Relaxed structures from a DFT study of the aqueous cleavage of the Si-H bond of Si(GeH3)(SiH3)(OH)-H (a cluster model of SiGe) by water; 3 further explicit waters

They can include metastable forms and fragments. Learned potentials proposed many of the starting structures.

The reactants' complex (1 Ge, 16 H, 5 O and 2 Si atoms, singlet), relaxed in B3LYP-D4 in a continuum of water:
24
pbc="F F F"
O -0.892 -0.53 1.315
Si -1.066 1.107 1.05
Si -2.63 1.418 -0.675
Ge 1.02 2.143 0.48
H -1.577 1.764 2.289
O 2.714 -1.366 -0.367
O 0.68 -0.95 -2.15
O -1.3 -2.256 -0.777
O 1.499 -1.377 2.056
H 0 -0.851 1.649
H -3.895 0.681 -0.408
H -2.079 0.948 -1.973
H -2.943 2.868 -0.792
H 2.127 1.8 1.499
H 1.508 1.713 -0.919
H 0.846 3.678 0.465
H 1.997 -1.23 -1.039
H 3.121 -2.215 -0.598
H 0.479 -0.003 -2.087
H -0.093 -1.403 -1.73
H -2.211 -2.166 -1.097
H -1.247 -1.679 0.022
H 1.95 -0.708 2.595
H 1.99 -1.385 1.191

The products' complex (1 Ge, 16 H, 5 O and 2 Si atoms, singlet), relaxed in B3LYP-D4 in a continuum of water:
24
pbc="F F F"
O 0.404 -1.834 1.216
Si 0.348 -1.193 -0.305
Si 1.347 -2.775 -1.723
Ge 1.483 0.934 -0.345
H -0.27 0.461 -3.29
O 0.078 -0.173 3.287
O -1.203 -1.003 -0.853
O -1.017 2.065 2.178
O -2.565 1.198 0.024
H 0.295 -1.222 1.998
H 2.763 -2.999 -1.326
H 0.636 -4.083 -1.667
H 1.332 -2.297 -3.132
H 2.209 1.227 0.988
H 2.554 0.964 -1.46
H 0.516 2.107 -0.616
H 0.935 0.083 3.661
H -0.297 0.663 2.906
H 0.163 0.827 -3.798
H -1.716 -0.212 -0.556
H -0.308 2.595 1.781
H -1.57 1.783 1.414
H -3.481 1.004 0.282
H -2.638 1.88 -0.664

An intermediate (1 Ge, 16 H, 5 O and 2 Si atoms, singlet), relaxed in B3LYP-D4 in a continuum of water:
24
pbc="F F F"
O 0.716 -0.554 -1.327
Si 0.827 0.104 0.318
Si 2.857 -0.913 0.948
Ge 0.987 2.354 -0.516
H 0.626 0.615 1.763
O -0.768 -0.749 0.637
O -2.545 -1.244 -1.174
O -2.108 -0.35 2.856
O -1.224 0.303 -2.989
H 0.646 -1.52 -1.392
H 2.608 -2.082 1.847
H 3.656 0.059 1.753
H 3.742 -1.413 -0.145
H 1.58 2.544 -1.937
H 1.84 3.229 0.44
H -0.409 3.036 -0.555
H -1.25 -0.579 1.506
H -1.438 -1.001 -0.09
H -2.208 -0.692 -1.926
H -2.543 -2.157 -1.504
H -2.026 0.569 3.159
H -1.76 -0.881 3.59
H -0.438 0.07 -2.425
H -1.368 1.25 -2.839

An intermediate (1 Ge, 16 H, 5 O and 2 Si atoms, singlet), relaxed in B3LYP-D4 in a continuum of water:
24
pbc="F F F"
O -0.945 -0.314 0.371
Si 0.422 0.498 0.978
Si 2.172 0.905 -0.506
Ge 1.741 -2.031 1.227
H 0.613 0.403 2.446
O -1.332 2.944 -1.369
O -0.301 2.082 0.933
O -2.482 0.728 -1.302
O -1.221 -2.934 -0.249
H -1.846 0.26 -0.593
H 2.236 2.287 -1.078
H 2.069 -0.031 -1.659
H 3.475 0.658 0.169
H 3.095 -1.949 2.056
H 2.206 -3.086 0.131
H 0.963 -3.038 2.182
H -0.889 2.768 -0.489
H -1.906 3.714 -1.234
H -0.991 2.242 1.597
H -0.922 -1.292 0.207
H -2.079 1.694 -1.434
H -2.4 0.244 -2.143
H -1.192 -3.486 0.549
H -0.487 -3.264 -0.792

A reactant or product on its own (1 Ge, 8 H, 2 O and 2 Si atoms, singlet), relaxed in B3LYP-D4 in a continuum of water:
13
pbc="F F F"
O -1.3 -1.024 1.19
Si -0.527 0.071 0.203
O -1.572 1.25 -0.333
Si 1.008 1.182 1.587
Ge 0.424 -1.072 -1.679
H -1.824 -1.732 0.784
H -2.167 1.051 -1.073
H 0.311 1.845 2.723
H 1.993 0.212 2.132
H 1.739 2.216 0.808
H 1.17 -0.084 -2.6
H 1.424 -2.155 -1.226
H -0.679 -1.761 -2.514
